Relaxed structures from a DFT study of Sc in place of Al paired with O in place of N at the 180° domain wall on (21-30) in wurtzite AlN

They can include metastable forms and reference structures, such as a clean host or a free molecule. Learned potentials proposed many of the starting structures, and made any amorphous part.

The defect with the wall at one place (Al107N107OSc, charge +1), relaxed in r2SCAN+rVV10:
216
Lattice="9.9454 0 0 0 8.2116 0 -0.0002 2.931 27.5021" pbc="T T T"
N 2.639 0.241 0.381
N 7.61 0.243 0.384
Al 4.553 0.254 0.393
Al 9.524 0.255 0.397
N 0.153 1.985 0.725
Al 2.067 1.971 0.729
N 5.123 1.986 0.72
Al 7.038 1.973 0.73
N 2.634 5.528 1.404
Al 4.554 5.531 1.416
N 7.605 5.529 1.407
Al 9.525 5.531 1.422
N 0.165 7.279 1.718
Al 2.051 7.273 1.712
N 5.137 7.28 1.716
Al 7.022 7.274 1.713
N 2.648 2.59 2.396
Al 4.538 2.589 2.393
N 7.621 2.591 2.396
Al 9.511 2.589 2.395
N 0.163 4.341 2.736
Al 2.053 4.346 2.729
N 5.135 4.341 2.733
Al 7.025 4.346 2.73
N 2.643 7.867 3.406
Al 4.539 7.869 3.412
N 7.616 7.867 3.407
Al 9.512 7.869 3.414
N 0.158 1.414 3.747
Al 2.055 1.412 3.748
N 5.13 1.414 3.746
Al 7.027 1.412 3.748
N 2.644 4.93 4.423
Al 4.54 4.93 4.426
N 7.617 4.93 4.423
Al 9.512 4.929 4.427
N 0.157 6.689 4.758
Al 2.055 6.689 4.756
N 5.13 6.689 4.758
Al 7.028 6.69 4.756
N 2.643 1.999 5.44
Al 4.541 1.998 5.439
N 7.616 1.999 5.441
Al 9.514 1.998 5.439
N 0.157 3.757 5.776
Al 2.053 3.758 5.77
N 5.129 3.757 5.776
Al 7.025 3.758 5.769
Al 4.539 7.276 6.447
Al 9.512 7.275 6.447
N 2.642 7.273 6.452
N 7.614 7.274 6.452
N 0.155 0.82 6.791
Al 2.051 0.819 6.782
N 5.128 0.821 6.792
Al 7.023 0.819 6.782
N 2.645 4.346 7.465
Al 4.535 4.341 7.466
N 7.618 4.347 7.465
Al 9.508 4.341 7.465
N 0.158 6.096 7.802
Al 2.048 6.098 7.802
N 5.13 6.097 7.803
Al 7.02 6.099 7.801
N 2.647 1.408 8.482
Al 4.532 1.414 8.482
N 7.619 1.409 8.481
Al 9.505 1.414 8.481
N 0.144 3.158 8.791
Al 2.063 3.156 8.779
N 5.114 3.159 8.794
Al 7.033 3.157 8.778
N 2.631 6.702 9.478
Al 4.546 6.715 9.466
N 7.604 6.703 9.476
Al 9.518 6.715 9.464
N 0.146 8.444 9.812
Al 2.061 8.433 9.8
N 5.117 8.445 9.816
Al 7.031 8.434 9.8
Al 0.244 3.768 10.555
N 2.158 3.756 10.567
Al 5.216 3.768 10.561
N 7.129 3.757 10.563
Al 2.731 5.485 10.899
N 4.645 5.499 10.906
Al 7.703 5.486 10.896
N 9.617 5.497 10.903
Al 0.243 9.043 11.578
N 2.162 9.042 11.588
Al 5.215 9.045 11.585
N 7.135 9.042 11.586
Al 2.748 2.575 11.88
N 4.632 2.582 11.9
Al 7.718 2.575 11.873
N 9.604 2.58 11.89
Al 0.261 6.1 12.558
N 2.15 6.104 12.582
Al 5.233 6.104 12.563
N 7.123 6.104 12.578
Al 2.748 7.859 12.897
N 4.638 7.857 12.92
Al 7.716 7.859 12.894
N 9.608 7.852 12.909
Al 0.264 3.172 13.558
N 2.157 3.169 13.595
Al 5.231 3.174 13.579
N 7.127 3.17 13.582
Al 2.748 4.928 13.923
N 4.643 4.931 13.933
Al 7.716 4.924 13.915
N 9.615 4.922 13.928
Al 0.267 8.438 14.577
N 2.159 8.445 14.609
Al 5.233 8.446 14.6
N 7.131 8.446 14.606
Al 2.751 1.991 14.93
N 4.646 1.997 14.946
Al 7.714 1.995 14.91
N 9.616 1.988 14.917
Al 0.266 5.503 15.601
N 2.158 5.514 15.631
Al 5.234 5.513 15.614
N 7.135 5.51 15.62
Al 7.716 7.265 15.937
N 9.617 7.262 15.94
Al 2.755 7.276 15.95
N 4.648 7.274 15.966
Al 0.279 2.618 16.54
Al 5.242 2.596 16.619
N 7.147 2.593 16.619
N 2.151 2.572 16.653
Al 2.754 4.349 16.984
N 4.649 4.343 16.981
N 9.627 4.329 16.997
Al 7.72 4.354 16.976
Al 0.284 7.803 17.594
N 7.147 7.851 17.644
Al 5.244 7.848 17.65
N 2.156 7.888 17.657
O 9.547 9.562 17.782
Al 7.622 9.611 17.943
Al 2.812 9.628 17.993
N 4.707 9.625 17.992
N 2.172 4.943 18.678
Al 5.242 4.939 18.671
N 7.138 4.946 18.663
Al 0.279 4.982 18.68
Al 2.759 6.704 19.026
N 4.653 6.699 19.013
Al 7.725 6.699 19.022
N 9.631 6.756 19.007
Sc 0.192 10.211 19.686
N 2.251 10.212 19.686
Al 5.268 10.214 19.704
N 7.238 10.207 19.676
Al 2.787 3.775 20.043
N 4.689 3.764 20.033
Al 7.709 3.81 20.05
N 9.592 3.906 20.061
N 2.176 7.282 20.715
Al 5.245 7.27 20.721
N 7.139 7.263 20.71
Al 0.28 7.254 20.755
Al 2.787 9.036 21.071
N 4.69 9.041 21.052
Al 7.711 9.01 21.1
N 9.593 8.962 21.161
N 2.176 4.346 21.727
N 7.133 4.346 21.742
Al 5.242 4.349 21.751
Al 0.279 4.369 21.773
Al 2.761 6.107 22.087
N 4.654 6.108 22.071
Al 7.731 6.103 22.091
N 9.628 6.106 22.1
N 2.175 9.622 22.749
Al 0.275 9.613 22.81
Al 5.241 9.627 22.773
N 7.134 9.627 22.764
Al 2.758 3.174 23.097
N 4.651 3.175 23.088
Al 7.73 3.173 23.1
N 9.63 3.169 23.089
Al 0.269 6.697 23.796
N 2.166 6.69 23.767
Al 5.241 6.693 23.777
N 7.138 6.692 23.768
Al 2.759 8.445 24.118
N 4.652 8.449 24.108
Al 7.729 8.447 24.125
N 9.624 8.447 24.142
Al 0.268 3.758 24.804
N 2.159 3.762 24.778
Al 5.242 3.759 24.796
N 7.133 3.763 24.78
Al 2.757 5.514 25.134
N 4.646 5.514 25.117
Al 7.728 5.516 25.136
N 9.618 5.512 25.127
Al 0.272 9.044 25.837
N 2.157 9.037 25.8
Al 5.241 9.043 25.818
N 7.126 9.037 25.804
Al 2.739 10.786 26.111
N 4.658 10.789 26.11
Al 7.71 10.786 26.114
N 9.63 10.79 26.117
Al 0.252 6.132 26.805
N 2.167 6.119 26.794
Al 5.225 6.133 26.798
N 7.139 6.12 26.795
Al 2.739 7.849 27.136
N 4.652 7.862 27.134
Al 7.711 7.851 27.139
N 9.625 7.86 27.144

The defect with the wall at one place (Al107N107OSc, charge +1), relaxed in r2SCAN+rVV10:
216
Lattice="9.9454 0 0 0 8.2116 0 -0.0002 2.931 27.5021" pbc="T T T"
N 2.655 0.239 0.369
Al 4.569 0.25 0.367
N 7.627 0.237 0.373
Al 9.54 0.25 0.361
N 0.167 1.978 0.709
Al 2.082 1.968 0.702
N 5.139 1.98 0.712
Al 7.053 1.967 0.705
N 2.65 5.524 1.391
Al 4.569 5.527 1.39
N 7.623 5.523 1.394
Al 9.542 5.524 1.383
N 0.181 7.273 1.696
Al 2.067 7.269 1.679
N 5.152 7.275 1.706
Al 7.036 7.268 1.685
N 2.661 2.586 2.384
Al 4.551 2.585 2.369
N 7.634 2.585 2.388
Al 9.523 2.582 2.364
N 0.177 4.334 2.715
Al 2.068 4.34 2.7
N 5.147 4.339 2.726
Al 7.036 4.341 2.703
N 2.658 7.864 3.388
Al 4.554 7.867 3.385
N 7.627 7.862 3.4
Al 9.521 7.866 3.364
N 0.169 1.403 3.734
Al 2.068 1.406 3.721
N 5.141 1.412 3.739
Al 7.036 1.409 3.728
N 2.653 4.927 4.412
Al 4.551 4.928 4.406
N 7.625 4.926 4.415
Al 9.517 4.92 4.383
N 0.168 6.682 4.723
Al 2.07 6.688 4.716
Al 7.033 6.684 4.736
N 5.139 6.69 4.752
N 2.65 1.992 5.426
Al 4.55 1.995 5.42
N 7.626 1.995 5.437
Al 9.518 1.984 5.407
N 0.167 3.743 5.746
Al 2.069 3.747 5.743
N 5.136 3.756 5.772
Al 7.029 3.757 5.756
Al 9.505 7.311 6.346
N 2.638 7.286 6.425
Al 4.542 7.289 6.425
N 7.633 7.266 6.459
N 0.157 0.811 6.804
Al 2.064 0.835 6.782
N 5.135 0.824 6.787
Al 7.031 0.831 6.79
Al 9.5 4.284 7.4
N 2.638 4.332 7.451
Al 4.541 4.329 7.457
N 7.628 4.369 7.463
O 0.237 6.043 7.59
Al 2.163 6.092 7.75
N 5.078 6.107 7.798
Al 6.972 6.109 7.8
N 2.647 1.427 8.47
Al 4.543 1.421 8.478
N 7.612 1.424 8.485
Al 9.505 1.463 8.487
N 0.153 3.237 8.814
Al 2.059 3.181 8.829
N 5.132 3.18 8.82
Al 7.025 3.185 8.832
N 2.548 6.688 9.483
Al 4.516 6.696 9.511
N 7.533 6.693 9.492
Sc 9.592 6.692 9.493
N 5.095 8.457 9.839
Al 6.997 8.468 9.85
Al 2.076 8.503 9.857
N 0.193 8.598 9.868
N 2.646 3.745 10.517
Al 4.54 3.751 10.528
N 7.609 3.763 10.522
Al 9.505 3.736 10.562
Al 2.075 5.491 10.907
N 5.095 5.522 10.859
Al 6.997 5.517 10.878
N 0.192 5.444 10.967
N 2.651 9.039 11.549
N 7.609 9.038 11.533
Al 4.543 9.042 11.557
Al 9.506 9.062 11.58
N 0.157 2.587 11.907
Al 2.054 2.585 11.898
N 5.131 2.589 11.877
Al 7.024 2.588 11.893
N 2.651 6.108 12.571
Al 4.544 6.108 12.58
N 7.611 6.103 12.556
Al 9.51 6.094 12.617
N 0.155 7.862 12.896
Al 2.054 7.866 12.907
N 5.133 7.868 12.894
Al 7.027 7.866 12.903
N 2.647 3.173 13.575
Al 4.544 3.175 13.583
N 7.619 3.171 13.574
Al 9.516 3.178 13.603
N 0.161 4.929 13.949
Al 2.056 4.928 13.932
N 5.133 4.931 13.915
Al 7.026 4.927 13.924
N 2.652 8.455 14.587
Al 4.543 8.452 14.603
N 7.626 8.455 14.584
Al 9.517 8.451 14.61
N 0.167 1.993 14.933
Al 2.057 1.997 14.943
N 5.139 1.996 14.924
Al 7.028 1.996 14.941
N 2.659 5.519 15.61
Al 4.544 5.525 15.625
N 7.628 5.518 15.607
Al 9.513 5.525 15.643
N 0.154 7.271 15.923
Al 2.075 7.267 15.921
N 5.127 7.271 15.917
Al 7.046 7.267 15.918
N 2.646 2.602 16.602
Al 4.56 2.614 16.605
N 7.618 2.6 16.601
Al 9.533 2.613 16.611
Al 2.074 4.332 16.945
N 5.133 4.343 16.94
Al 7.045 4.33 16.942
N 0.16 4.341 16.951
Al 0.261 7.879 17.706
N 2.175 7.867 17.692
Al 5.232 7.878 17.701
N 7.146 7.865 17.689
Al 2.747 9.596 18.038
N 4.662 9.609 18.029
Al 7.718 9.595 18.038
N 9.633 9.608 18.033
Al 0.26 4.943 18.73
N 2.179 4.941 18.715
Al 5.231 4.943 18.724
N 7.151 4.94 18.712
Al 2.762 6.686 19.021
N 4.648 6.692 19.024
Al 7.734 6.685 19.02
N 9.62 6.692 19.026
Al 0.274 10.213 19.703
N 2.164 10.215 19.704
Al 5.247 10.213 19.701
N 7.136 10.214 19.704
Al 2.76 3.758 20.038
N 4.65 3.753 20.041
Al 7.732 3.758 20.037
N 9.622 3.753 20.044
Al 0.273 7.281 20.722
N 2.168 7.279 20.715
Al 5.245 7.281 20.72
N 7.141 7.279 20.714
Al 2.758 9.036 21.056
N 4.655 9.038 21.054
Al 7.73 9.036 21.056
N 9.627 9.038 21.055
Al 0.272 4.342 21.735
N 2.168 4.343 21.732
Al 5.245 4.342 21.733
N 7.141 4.343 21.731
Al 2.757 6.102 22.064
N 4.655 6.101 22.066
Al 7.729 6.102 22.064
N 9.627 6.101 22.066
Al 0.271 9.622 22.747
N 2.169 9.623 22.749
Al 5.243 9.622 22.747
N 7.142 9.623 22.749
Al 2.76 3.17 23.078
N 4.655 3.17 23.084
Al 7.732 3.17 23.078
N 9.628 3.169 23.084
Al 0.273 6.688 23.755
N 2.17 6.686 23.76
Al 5.246 6.688 23.755
N 7.143 6.686 23.76
Al 2.761 8.443 24.09
N 4.657 8.445 24.1
Al 7.734 8.443 24.09
N 9.63 8.444 24.099
Al 0.276 3.754 24.773
N 2.167 3.759 24.773
Al 5.249 3.754 24.774
N 7.139 3.759 24.773
Al 2.764 5.511 25.109
N 4.654 5.509 25.111
Al 7.737 5.511 25.11
N 9.627 5.509 25.11
Al 0.28 9.038 25.789
N 2.166 9.033 25.789
Al 5.253 9.038 25.79
N 7.138 9.032 25.789
Al 2.751 10.781 26.085
N 4.671 10.783 26.102
Al 7.721 10.78 26.087
N 9.641 10.782 26.099
Al 0.266 6.128 26.772
N 2.181 6.116 26.784
Al 5.239 6.128 26.774
N 7.154 6.114 26.786
Al 2.753 7.846 27.108
Al 7.723 7.846 27.108
N 4.668 7.858 27.124
N 9.638 7.857 27.12

The defect with the wall at one place (Al107N107OSc, charge +1), relaxed in r2SCAN+rVV10:
216
Lattice="9.9454 0 0 0 8.2116 0 -0.0002 2.931 27.5021" pbc="T T T"
N 2.642 0.239 0.377
N 7.614 0.24 0.376
Al 4.555 0.251 0.379
Al 9.528 0.251 0.38
N 0.155 1.981 0.715
Al 2.069 1.969 0.716
N 5.127 1.981 0.715
Al 7.041 1.969 0.715
N 2.638 5.526 1.398
Al 4.557 5.528 1.401
N 7.61 5.526 1.398
Al 9.53 5.528 1.401
N 0.168 7.276 1.709
Al 2.054 7.27 1.697
N 5.14 7.276 1.71
Al 7.026 7.27 1.697
N 2.651 2.587 2.389
Al 4.541 2.586 2.379
N 7.624 2.588 2.388
Al 9.514 2.586 2.377
N 0.165 4.338 2.725
Al 2.056 4.343 2.714
N 5.138 4.338 2.726
Al 7.028 4.343 2.713
N 2.647 7.864 3.4
Al 4.542 7.866 3.397
N 7.619 7.864 3.399
Al 9.515 7.865 3.395
N 0.161 1.41 3.737
Al 2.058 1.409 3.733
N 5.133 1.411 3.74
Al 7.029 1.409 3.731
N 2.647 4.927 4.417
Al 4.542 4.926 4.411
N 7.619 4.927 4.416
Al 9.515 4.926 4.409
N 0.16 6.684 4.747
Al 2.058 6.686 4.741
Al 7.03 6.686 4.739
N 5.132 6.686 4.751
N 2.646 1.996 5.434
Al 4.543 1.996 5.424
N 7.618 1.996 5.431
Al 9.516 1.995 5.418
N 0.159 3.752 5.768
Al 2.055 3.754 5.756
N 5.131 3.755 5.77
Al 7.027 3.755 5.754
N 2.644 7.27 6.446
Al 4.541 7.273 6.433
N 7.617 7.271 6.443
Al 9.514 7.271 6.426
N 0.158 0.816 6.777
Al 2.054 0.816 6.768
N 5.128 0.818 6.785
Al 7.023 0.816 6.762
N 2.647 4.342 7.461
Al 4.537 4.339 7.454
N 7.62 4.343 7.459
Al 9.511 4.335 7.45
N 0.161 6.091 7.789
Al 2.052 6.094 7.787
N 5.132 6.095 7.797
Al 7.02 6.095 7.783
Al 9.504 1.413 8.45
N 2.649 1.405 8.478
Al 4.535 1.414 8.468
N 7.62 1.407 8.466
N 0.145 3.151 8.788
Al 2.069 3.154 8.772
N 5.114 3.158 8.791
Al 7.033 3.155 8.766
Al 9.514 6.709 9.436
N 2.635 6.695 9.472
Al 4.551 6.712 9.457
N 7.604 6.703 9.466
N 0.15 8.439 9.785
Al 2.075 8.424 9.788
N 5.117 8.446 9.811
Al 7.029 8.435 9.775
Al 0.246 3.756 10.547
N 2.155 3.754 10.57
Al 5.216 3.764 10.557
N 7.133 3.751 10.558
Al 2.74 5.485 10.894
N 4.65 5.498 10.904
Al 7.696 5.48 10.878
N 9.615 5.487 10.877
Al 0.244 9.084 11.499
N 2.139 9.034 11.6
Al 5.227 9.059 11.572
N 7.154 9.055 11.562
Al 2.747 2.582 11.896
N 4.633 2.583 11.902
Al 7.715 2.593 11.891
N 9.609 2.579 11.922
Al 0.281 6.046 12.509
N 2.146 6.132 12.576
Al 5.239 6.091 12.567
N 7.134 6.097 12.565
O 9.532 7.802 12.7
Al 2.803 7.872 12.908
N 4.692 7.864 12.913
Al 7.619 7.852 12.861
Al 0.275 3.228 13.606
N 2.167 3.186 13.598
Al 5.235 3.184 13.595
N 7.13 3.189 13.584
Al 2.753 4.945 13.947
N 4.646 4.943 13.934
Al 7.719 4.941 13.943
N 9.625 5.002 13.928
Sc 0.188 8.45 14.609
N 7.231 8.446 14.597
N 2.245 8.451 14.608
Al 5.263 8.454 14.626
Al 2.78 2.016 14.963
N 4.684 2.005 14.952
Al 7.702 2.051 14.97
N 9.587 2.146 14.981
N 2.171 5.524 15.637
Al 5.24 5.511 15.642
N 7.134 5.505 15.631
Al 0.275 5.497 15.676
Al 2.783 7.277 15.992
N 4.686 7.282 15.973
Al 7.705 7.251 16.021
N 9.588 7.204 16.082
N 2.172 2.586 16.648
Al 0.275 2.61 16.694
Al 5.239 2.59 16.672
N 7.13 2.587 16.663
Al 2.757 4.348 17.007
N 4.65 4.349 16.992
Al 7.727 4.344 17.012
N 9.624 4.348 17.021
Al 0.274 7.854 17.73
N 2.172 7.863 17.669
Al 5.239 7.868 17.692
N 7.13 7.868 17.684
Al 2.755 9.625 18.021
N 4.649 9.626 18.009
Al 7.727 9.625 18.024
N 9.628 9.621 18.011
Al 0.267 4.938 18.718
N 2.164 4.933 18.688
Al 5.239 4.934 18.698
N 7.136 4.936 18.689
Al 2.755 6.69 19.042
N 4.649 6.692 19.028
Al 7.725 6.692 19.049
N 9.622 6.69 19.061
Al 0.266 10.212 19.721
N 2.162 10.211 19.702
Al 5.239 10.212 19.714
N 7.137 10.212 19.704
N 4.649 3.759 20.039
N 9.621 3.756 20.048
Al 2.753 3.758 20.051
Al 7.724 3.759 20.053
Al 0.267 7.279 20.75
N 2.164 7.28 20.723
Al 5.237 7.279 20.731
N 7.132 7.28 20.726
Al 2.752 9.039 21.067
N 4.649 9.039 21.057
Al 7.723 9.038 21.069
N 9.621 9.039 21.063
Al 0.264 4.344 21.748
N 2.161 4.345 21.733
Al 5.237 4.345 21.741
N 7.133 4.346 21.734
Al 2.751 6.103 22.082
N 4.647 6.103 22.072
Al 7.722 6.103 22.084
N 9.619 6.101 22.083
Al 0.263 9.625 22.763
N 2.161 9.625 22.752
Al 5.235 9.624 22.759
N 7.133 9.625 22.753
Al 2.752 3.172 23.09
N 4.647 3.172 23.086
Al 7.724 3.172 23.091
N 9.619 3.172 23.09
Al 0.264 6.689 23.775
N 2.161 6.688 23.767
Al 5.236 6.69 23.769
N 7.133 6.688 23.768
Al 2.752 8.445 24.104
N 4.647 8.447 24.104
Al 7.724 8.445 24.105
N 9.62 8.447 24.107
Al 0.266 3.756 24.789
N 2.156 3.761 24.777
Al 5.238 3.756 24.786
N 7.129 3.761 24.778
Al 2.754 5.513 25.124
N 4.643 5.511 25.116
Al 7.726 5.513 25.125
N 9.615 5.511 25.12
Al 0.269 9.041 25.805
N 2.154 9.034 25.794
Al 5.241 9.04 25.803
N 7.127 9.035 25.794
Al 2.738 10.783 26.1
N 4.657 10.785 26.106
Al 7.71 10.783 26.1
N 9.63 10.785 26.107
Al 0.254 6.13 26.788
N 2.169 6.118 26.791
Al 5.226 6.13 26.787
N 7.14 6.118 26.79
Al 2.74 7.848 27.122
Al 7.712 7.848 27.122
N 4.654 7.86 27.127
N 9.626 7.859 27.128

The defect with the wall at one place (Al107N107OSc, charge +1), relaxed in r2SCAN+rVV10:
216
Lattice="9.9454 0 0 0 8.2116 0 -0.0002 2.931 27.5021" pbc="T T T"
N 2.643 0.239 0.377
N 7.615 0.24 0.377
Al 4.557 0.251 0.379
Al 9.529 0.251 0.38
N 0.156 1.981 0.714
Al 2.071 1.969 0.715
N 5.128 1.981 0.714
Al 7.042 1.969 0.714
N 2.639 5.525 1.398
Al 4.559 5.528 1.402
N 7.612 5.526 1.398
Al 9.531 5.527 1.402
N 0.17 7.275 1.709
Al 2.055 7.27 1.697
N 5.142 7.276 1.71
Al 7.028 7.27 1.697
N 2.653 2.588 2.388
Al 4.543 2.586 2.377
N 7.626 2.588 2.387
Al 9.515 2.586 2.376
N 0.168 4.337 2.726
Al 2.058 4.343 2.715
N 5.14 4.338 2.727
Al 7.03 4.343 2.714
N 2.649 7.863 3.4
Al 4.545 7.865 3.397
N 7.621 7.863 3.399
Al 9.517 7.864 3.395
N 0.163 1.41 3.734
Al 2.06 1.408 3.731
N 5.135 1.411 3.737
Al 7.032 1.408 3.729
N 2.649 4.926 4.418
Al 4.545 4.927 4.412
N 7.622 4.926 4.417
Al 9.518 4.926 4.41
N 0.163 6.685 4.749
Al 2.061 6.686 4.741
Al 7.033 6.686 4.74
N 5.135 6.686 4.752
N 2.649 1.995 5.43
Al 4.546 1.995 5.42
N 7.622 1.996 5.428
Al 9.518 1.994 5.415
N 0.163 3.75 5.768
Al 2.06 3.752 5.759
N 5.135 3.752 5.771
Al 7.032 3.753 5.758
N 2.648 7.272 6.447
Al 4.546 7.272 6.436
N 7.62 7.272 6.445
Al 9.518 7.27 6.43
N 0.163 0.818 6.773
Al 2.059 0.82 6.766
N 5.133 0.821 6.782
Al 7.027 0.82 6.761
Al 4.543 4.339 7.45
Al 9.516 4.336 7.446
N 2.646 4.335 7.464
N 7.62 4.336 7.462
N 0.16 6.093 7.793
Al 2.057 6.093 7.779
N 5.132 6.096 7.8
Al 7.027 6.093 7.778
Al 9.51 1.405 8.445
N 2.651 1.41 8.475
Al 4.541 1.407 8.464
N 7.622 1.41 8.465
N 0.162 3.153 8.813
Al 2.054 3.162 8.807
N 5.134 3.161 8.816
Al 7.023 3.161 8.803
N 2.655 6.683 9.488
Al 4.541 6.688 9.485
N 7.622 6.684 9.489
Al 9.505 6.683 9.466
N 0.151 8.43 9.777
Al 2.08 8.427 9.778
N 5.116 8.438 9.804
Al 7.034 8.434 9.767
N 2.63 3.763 10.494
Al 4.546 3.776 10.476
N 7.611 3.764 10.485
Al 9.518 3.77 10.466
N 0.154 5.5 10.802
Al 2.079 5.501 10.803
N 5.118 5.508 10.828
Al 7.03 5.492 10.799
Al 0.248 9.088 11.487
N 2.136 9.028 11.593
N 7.148 9.049 11.556
Al 5.227 9.059 11.563
Al 2.733 2.559 11.928
N 4.647 2.565 11.923
Al 7.695 2.571 11.923
N 9.616 2.56 11.945
Al 0.249 6.058 12.549
N 2.144 6.137 12.601
Al 5.225 6.099 12.601
N 7.151 6.099 12.587
O 9.525 7.802 12.695
Al 7.622 7.848 12.857
Al 2.8 7.863 12.904
N 4.686 7.866 12.91
Al 0.271 3.225 13.601
N 2.158 3.189 13.601
Al 5.232 3.183 13.591
N 7.121 3.192 13.589
Al 2.748 4.949 13.94
N 4.636 4.938 13.934
Al 7.715 4.941 13.943
N 9.613 4.991 13.936
Sc 0.187 8.459 14.606
N 2.244 8.456 14.605
Al 5.259 8.459 14.624
N 7.227 8.45 14.593
Al 2.778 2.017 14.967
N 4.68 2.007 14.955
Al 7.699 2.052 14.975
N 9.583 2.149 14.986
N 2.167 5.523 15.636
Al 5.236 5.511 15.645
N 7.129 5.505 15.633
Al 0.273 5.497 15.68
Al 2.778 7.279 15.989
N 4.682 7.283 15.97
Al 7.701 7.253 16.017
N 9.586 7.207 16.077
Al 0.272 2.612 16.697
N 2.169 2.588 16.65
Al 5.235 2.591 16.673
N 7.126 2.589 16.666
Al 7.723 4.346 17.014
N 9.62 4.35 17.024
Al 2.754 4.35 17.008
N 4.647 4.35 16.993
Al 0.271 7.856 17.727
N 2.169 7.864 17.668
Al 5.237 7.869 17.69
N 7.128 7.869 17.682
Al 2.752 9.626 18.022
N 4.646 9.627 18.01
Al 7.724 9.625 18.025
N 9.625 9.622 18.012
Al 0.265 4.939 18.719
N 2.162 4.935 18.689
Al 5.236 4.935 18.699
N 7.133 4.937 18.691
Al 2.753 6.692 19.041
N 4.647 6.693 19.027
Al 7.723 6.693 19.048
N 9.62 6.692 19.06
Al 0.263 10.212 19.722
N 2.16 10.212 19.703
Al 5.237 10.213 19.715
N 7.135 10.212 19.705
N 4.647 3.76 20.04
N 9.619 3.757 20.049
Al 2.751 3.759 20.051
Al 7.722 3.76 20.053
Al 0.265 7.281 20.749
N 2.162 7.28 20.722
Al 5.235 7.28 20.731
N 7.131 7.281 20.725
Al 2.75 9.039 21.067
N 4.647 9.039 21.057
Al 7.721 9.039 21.069
N 9.619 9.039 21.064
Al 0.263 4.345 21.748
N 2.16 4.346 21.734
Al 5.235 4.345 21.742
N 7.132 4.346 21.735
Al 2.75 6.104 22.081
N 4.646 6.104 22.072
Al 7.721 6.104 22.083
N 9.618 6.102 22.082
Al 0.262 9.625 22.763
N 2.16 9.625 22.752
Al 5.234 9.624 22.759
N 7.132 9.625 22.754
Al 2.751 3.173 23.09
N 4.646 3.173 23.086
Al 7.723 3.173 23.091
N 9.618 3.172 23.091
Al 0.264 6.69 23.775
N 2.161 6.689 23.766
Al 5.236 6.691 23.769
N 7.132 6.689 23.767
Al 2.751 8.446 24.104
N 4.647 8.447 24.104
Al 7.724 8.446 24.105
N 9.62 8.447 24.107
Al 0.265 3.756 24.789
N 2.156 3.761 24.778
Al 5.238 3.756 24.786
N 7.128 3.761 24.778
Al 2.754 5.513 25.124
N 4.643 5.512 25.116
Al 7.726 5.513 25.124
N 9.616 5.511 25.119
Al 0.269 9.041 25.805
N 2.154 9.035 25.795
Al 5.241 9.041 25.803
N 7.127 9.035 25.795
Al 2.738 10.783 26.1
N 4.658 10.785 26.106
Al 7.711 10.783 26.1
N 9.63 10.785 26.107
Al 0.255 6.13 26.788
N 2.169 6.118 26.79
Al 5.227 6.13 26.786
N 7.141 6.118 26.79
Al 2.741 7.848 27.122
Al 7.713 7.848 27.122
N 4.655 7.86 27.128
N 9.627 7.859 27.128
